Relaxed structures: amorphous Co72Ta20Ga8

A learned potential made each cell by melting and quenching, and DFT then relaxed it at 0 K.

A cell of the glass, with its volume free (72 Co, 8 Ga and 20 Ta atoms), relaxed in r2SCAN:
100
Lattice="10.7791 0 0 0 10.7791 0 0 0 10.7791" pbc="T T T"
Ta 6.56 4.082 0.148
Co 1.844 9.79 0.088
Co 7.933 2.131 0.227
Co 4.12 3.878 0.371
Co 4.993 6.586 0.351
Co 8.544 8.93 0.428
Co 9.953 0.211 0.466
Ga 3.408 1.395 0.494
Co 1.873 3.616 0.675
Ta 0.62 5.77 1.003
Co 2.582 7.655 1.242
Co 0.083 8.573 1.183
Ta 4.406 9.464 1.247
Co 1.188 1.169 1.415
Ta 7.129 0.041 1.645
Co 5.466 2.102 1.574
Co 6.647 8.146 1.599
Co 9.143 4.253 2.019
Co 2.867 5.439 2.023
Co 6.986 5.756 1.999
Ga 9.155 1.838 2.204
Ta 9.185 6.921 2.2
Co 4.991 4.629 2.449
Co 0.578 3.308 2.504
Co 1.635 9.71 2.487
Co 4.772 7.069 2.742
Ta 3.223 2.871 2.815
Co 10.306 10.678 2.81
Co 3.36 0.312 2.967
Co 8.589 9.232 2.98
Ta 7.004 3.33 3.252
Co 1.267 7.293 3.258
Co 5.677 9.523 3.527
Co 3.24 8.508 3.626
Co 1.111 1.326 3.754
Ga 0.119 5.306 3.776
Ga 5.463 1.166 3.874
Ta 7.033 7.507 4.028
Co 7.979 0.588 4.187
Co 8.426 5.341 4.167
Co 10.697 8.874 4.218
Ta 9.68 2.935 4.534
Co 5.933 5.361 4.533
Ta 3.254 5.734 4.552
Co 1.711 3.711 4.654
Co 4.648 3.441 5.02
Co 3.06 1.654 5.118
Co 3.958 10.15 5.063
Co 10.055 0.356 5.194
Co 4.73 7.673 5.433
Co 8.387 9.124 5.379
Co 1.611 10.489 5.537
Co 7.027 2.17 5.594
Co 1.904 8.134 5.646
Ta 9.672 6.923 5.655
Co 0.854 2.025 6.028
Co 1.23 5.876 6.01
Co 6.202 9.337 6.198
Ta 7.79 4.4 6.394
Co 7.18 6.931 6.446
Co 10.496 4.286 6.54
Co 10.498 9.232 6.574
Ta 4.991 1.136 6.651
Co 5.019 5.591 6.655
Ga 7.998 0.195 6.855
Co 9.279 2.17 6.864
Ta 2.788 3.744 6.99
Co 5.553 3.471 7.205
Ga 3.888 9.203 7.208
Co 2.507 1.046 7.528
Co 0.167 0.39 7.558
Ta 2.834 6.71 7.712
Co 0.25 7.444 7.824
Co 8.962 6.038 8.075
Ta 8.313 8.532 8.109
Co 0.496 2.703 8.21
Co 1.694 9.397 8.181
Co 6.042 10.346 8.342
Ta 5.622 7.394 8.381
Ta 7.14 2.146 8.537
Co 9.063 3.726 8.715
Co 6.867 5.182 8.689
Co 4.495 2.17 8.943
Co 4.536 4.704 8.949
Ta 0.597 5.115 8.934
Co 9.538 1.241 9.106
Co 2.451 3.107 9.384
Co 10.476 9.585 9.438
Ga 3.771 10.565 9.353
Co 1.27 0.925 9.699
Co 3.65 8.193 9.781
Co 7.91 10.631 9.832
Co 1.375 7.628 9.931
Ga 9.802 7.229 10.065
Co 2.846 5.732 10.218
Co 6.156 9.034 10.257
Co 5.784 0.867 10.414
Co 7.369 6.861 10.433
Co 8.897 5.08 10.631
Ta 10.422 2.919 10.757

A cell of the glass, with its volume free (72 Co, 8 Ga and 20 Ta atoms), relaxed in r2SCAN:
100
Lattice="10.7764 0 0 0 10.7764 0 0 0 10.7764" pbc="T T T"
Co 5.184 3.003 0.02
Co 7.882 0.002 0.092
Co 10.073 6.893 0.132
Co 0.262 4.242 0.292
Co 7.586 8.416 0.54
Co 1.553 2.023 0.818
Co 8.719 3.83 0.921
Co 7.972 5.985 0.875
Co 3.701 8.001 1.203
Ta 5.416 10.035 1.169
Ta 1.587 6.435 1.368
Co 10.637 0.422 1.454
Co 4.026 5.3 1.453
Co 0.201 8.803 1.464
Ga 6.294 4.411 1.696
Ta 2.461 10.346 1.686
Co 8.595 1.559 1.82
Co 10.522 2.782 2.095
Ta 3.876 2.772 2.169
Co 1.727 4.097 2.216
Co 9.087 7.422 2.211
Ga 6.332 1.597 2.258
Co 10.136 5.246 2.348
Ta 6.029 7.4 2.317
Ta 8.557 9.904 2.412
Co 4.261 0.567 3.166
Co 1.879 8.315 3.195
Co 1.632 1.667 3.289
Co 7.653 5.796 3.364
Ga 3.614 6.571 3.424
Co 4.111 8.993 3.527
Co 0.369 10.155 3.516
Ta 8.287 3.39 3.614
Co 6.325 10.035 3.752
Co 5.303 4.672 3.884
Co 10.354 8.052 3.935
Co 10.011 1.332 3.957
Co 1.146 6.065 3.97
Co 0.23 3.74 4.135
Co 7.721 1.04 4.261
Ga 7.713 8.042 4.373
Ta 2.775 4.077 4.454
Co 5.618 2.442 4.555
Co 2.377 10.456 4.616
Ga 9.605 5.759 4.791
Co 9.093 9.886 4.937
Co 3.411 1.768 5.101
Co 5.998 6.317 5.333
Co 4.603 10.582 5.401
Co 5.314 8.407 5.458
Co 7.516 4.655 5.644
Ga 1.162 7.837 5.742
Co 3.438 6.288 5.8
Ta 0.871 1.994 5.885
Co 9.568 3.425 5.964
Co 0.453 10.214 5.958
Co 9.228 1.06 6.315
Co 7.287 2.414 6.28
Ta 0.96 5.159 6.438
Co 3.146 8.904 6.439
Ta 6.986 10.488 6.405
Ta 4.978 4.18 6.497
Co 5.1 1.501 6.925
Ga 7.408 7.722 6.861
Co 2.714 3.02 6.959
Co 9.187 5.41 7.261
Co 9.286 9.428 7.381
Ta 2.83 0.437 7.581
Co 6.841 5.377 7.745
Co 5.001 9.654 7.679
Ta 4.781 7.104 7.855
Co 2.181 7.272 7.936
Co 2.948 5.009 8.031
Co 10.72 0.68 8.086
Co 1.071 9.338 8.058
Co 8.682 3.174 8.204
Co 0.294 3.584 8.233
Ga 10.447 7.281 8.221
Co 6.385 2.899 8.429
Co 8.226 0.866 8.514
Co 4.038 2.643 8.76
Co 7.276 9.394 8.807
Co 1.685 2.045 9.116
Co 4.988 4.802 9.126
Ta 5.656 0.567 9.328
Ta 7.963 7.028 9.325
Co 1.095 5.691 9.432
Co 9.462 4.947 9.568
Ta 3.362 9.344 9.728
Ta 9.797 9.54 9.928
Co 7.15 4.5 9.962
Co 3.347 6.617 10.019
Co 5.575 8.403 9.983
Co 1.254 10.748 10.142
Ta 10.008 1.929 10.235
Co 1.304 8.074 10.195
Ta 2.751 4.057 10.482
Co 3.505 1.136 10.573
Co 7.399 2.233 10.6
Co 5.655 6.298 10.774

A cell of the glass, with its volume free (72 Co, 8 Ga and 20 Ta atoms), relaxed in r2SCAN:
100
Lattice="10.7649 0 0 0 10.7649 0 0 0 10.7649" pbc="T T T"
Ga 2.739 2.255 0.132
Co 1.264 8.851 0.12
Co 5.102 8.794 0.246
Co 5.892 0.245 0.534
Ta 6.777 2.793 0.509
Co 2.281 6.691 0.488
Co 0.73 4.508 0.592
Ta 9.971 2.417 0.773
Co 10.7 6.667 0.867
Ga 6.63 7.202 1.007
Co 8.162 0.716 1.121
Co 3.194 4.666 1.179
Ta 8.519 5.04 1.189
Co 3.141 8.825 1.336
Co 5.653 5.063 1.433
Co 8.87 7.854 1.413
Ga 1.41 0.081 1.588
Co 9.907 10.044 1.732
Co 4.525 2.909 1.919
Ta 4.031 0.544 2.208
Co 1.83 2.826 2.243
Co 7.343 9.558 2.213
Ta 4.052 6.853 2.559
Co 5.195 9.137 2.644
Co 6.466 1.306 2.664
Co 1.628 5.618 2.701
Co 8.459 2.601 2.793
Ga 10.565 4.033 2.806
Ta 0.895 8.115 2.773
Co 10.629 1.444 2.988
Co 7.378 6.207 3.107
Co 9.813 6.395 3.189
Ta 6.357 3.9 3.404
Co 9.025 8.623 3.592
Co 2.845 9.432 3.561
Co 8.571 0.299 3.713
Ta 3.399 4.078 3.906
Ta 2.023 1.046 4.186
Co 6.701 8.059 4.238
Co 4.747 1.916 4.318
Co 8.844 4.354 4.369
Co 10.706 10.221 4.522
Ta 6.195 10.569 4.602
Co 1.07 3.326 4.74
Co 2.554 6.896 4.676
Co 4.515 8.445 4.922
Co 7.175 2.177 4.96
Ga 5.131 6.074 4.998
Ga 0.425 5.582 5.065
Co 8.554 6.595 5.21
Co 10.624 7.887 5.238
Ta 9.813 1.924 5.356
Co 3.862 10.702 5.543
Co 8.316 9.031 5.745
Co 5.19 3.707 5.928
Co 7.151 4.852 5.875
Ta 1.911 9.098 5.857
Co 3.085 2.486 6.012
Co 3.048 5.124 6.245
Co 7.862 0.457 6.506
Co 1.329 0.893 6.63
Co 9.626 4.348 6.612
Co 6.751 7.349 6.61
Co 5.855 9.484 6.835
Ta 5.313 1.428 7.034
Co 1.337 6.685 6.982
Co 7.862 2.89 7.056
Co 3.924 7.836 7.086
Ta 10.051 10.163 7.209
Ta 1.208 3.71 7.303
Ta 9.607 7.175 7.473
Co 9.893 1.861 7.836
Ta 5.324 5.621 7.781
Co 3.449 10.429 7.807
Co 3.87 3.669 8.004
Co 7.924 5.322 8.065
Co 1.102 8.798 8.208
Co 7.868 9.05 8.173
Co 2.693 1.837 8.471
Co 2.953 6.156 8.544
Co 6.227 3.338 8.554
Ta 7.468 0.825 8.922
Co 5.437 10.001 9.047
Co 6.255 7.575 9.139
Ga 10.088 4.883 9.262
Ta 1.131 0.212 9.381
Co 0.746 6.753 9.43
Ga 3.233 8.452 9.428
Co 0.536 2.693 9.539
Co 8.478 3.169 9.538
Co 4.856 1.59 9.596
Co 2.22 4.392 9.673
Co 8.497 6.83 9.894
Co 9.577 0.589 9.967
Co 6.67 5.228 10.042
Ta 9.862 8.889 9.959
Co 4.594 3.957 10.214
Co 4.523 6.418 10.448
Co 3.406 10.666 10.496
Co 7.492 9.353 10.577

A cell of the glass, with its volume free (72 Co, 8 Ga and 20 Ta atoms), relaxed in r2SCAN:
100
Lattice="10.7692 0 0 0 10.7692 0 0 0 10.7692" pbc="T T T"
Co 2.232 1.356 0.04
Co 10.315 8.413 0.022
Co 9.76 4.146 0.056
Co 5.455 2.864 0.191
Co 5.134 8.882 0.287
Co 3.122 3.978 0.532
Ga 7.359 5.285 0.528
Ta 7.915 8.398 0.618
Ta 0.814 5.923 0.744
Co 3.361 6.591 0.755
Ta 6.802 0.625 0.969
Co 1.618 8.56 1.072
Co 3.429 10.525 1.342
Ta 0.28 0.019 1.361
Co 5.765 6.98 1.399
Co 9.253 1.803 1.452
Ta 0.881 2.995 1.637
Co 4.998 4.703 1.789
Co 9.332 6.07 1.778
Co 6.889 2.97 2.077
Ta 4.169 2.157 2.234
Co 3.722 8.401 2.234
Co 8.688 10.11 2.253
Co 9.037 3.85 2.562
Co 2.593 4.832 2.592
Co 2.033 1.116 2.708
Ta 10.356 8.175 2.701
Ga 5.981 9.223 2.663
Co 1.935 7.066 3.003
Co 7.858 7.706 2.952
Ga 7.016 5.411 3.103
Co 4.296 6.414 3.333
Co 1.76 9.511 3.274
Co 6.135 0.721 3.387
Ga 0.264 5.179 3.483
Ga 8.42 1.392 3.613
Co 3.942 10.396 3.665
Co 10.747 1.901 3.791
Co 4.472 4.091 4.048
Co 6.568 3.141 4.347
Co 10.519 10.372 4.257
Ta 2.185 3.126 4.504
Co 6.146 7.4 4.536
Ta 8.075 9.513 4.589
Co 2.081 0.603 4.886
Co 4.41 1.527 4.916
Co 2.298 5.689 4.922
Ta 9.149 6.653 4.891
Ta 3.172 8.274 5.045
Ta 9.284 3.627 5.113
Co 0.61 7.94 5.213
Co 5.607 9.659 5.169
Co 7.109 5.196 5.431
Ga 4.573 5.905 5.705
Ta 6.79 1.149 5.817
Co 9.274 1.095 6.024
Co 0.293 5.224 6.127
Co 0.592 2.277 6.206
Co 3.783 10.354 6.403
Ta 4.957 3.382 6.513
Co 9.406 9.389 6.526
Co 7.519 7.453 6.606
Ta 0.989 10.235 6.602
Co 2.913 1.785 6.791
Co 7.62 3.249 6.911
Co 5.002 7.845 7.009
Co 8.904 5.581 7.211
Co 2.279 6.514 7.207
Ga 2.018 4.029 7.298
Ga 6.891 9.653 7.3
Co 6.454 5.435 7.549
Ta 10.543 7.55 7.634
Co 5.15 1.012 7.793
Co 2.562 8.684 7.76
Ta 9.915 3.201 8.013
Co 4.28 5.346 8.018
Co 9.885 0.337 8.157
Co 1.166 1.605 8.434
Co 2.917 0.197 8.594
Co 4.752 9.487 8.614
Ta 7.616 1.312 8.666
Co 6.038 3.388 8.792
Co 0.261 5.375 8.774
Co 8.746 8.95 8.826
Ta 3.624 2.789 9.122
Co 8.035 4.634 9.101
Ta 6.659 7.253 9.149
Co 3.984 7.329 9.319
Co 2.542 5.366 9.5
Co 1.47 7.486 9.591
Co 0.759 10.081 9.551
Co 6.682 9.959 9.708
Co 1.185 3.504 9.9
Co 9.277 6.535 9.904
Co 10.386 1.752 10.175
Co 5.025 5.245 10.228
Co 2.99 9.323 10.17
Co 4.685 0.665 10.297
Co 9.017 10.634 10.505
Co 7.88 2.747 10.588
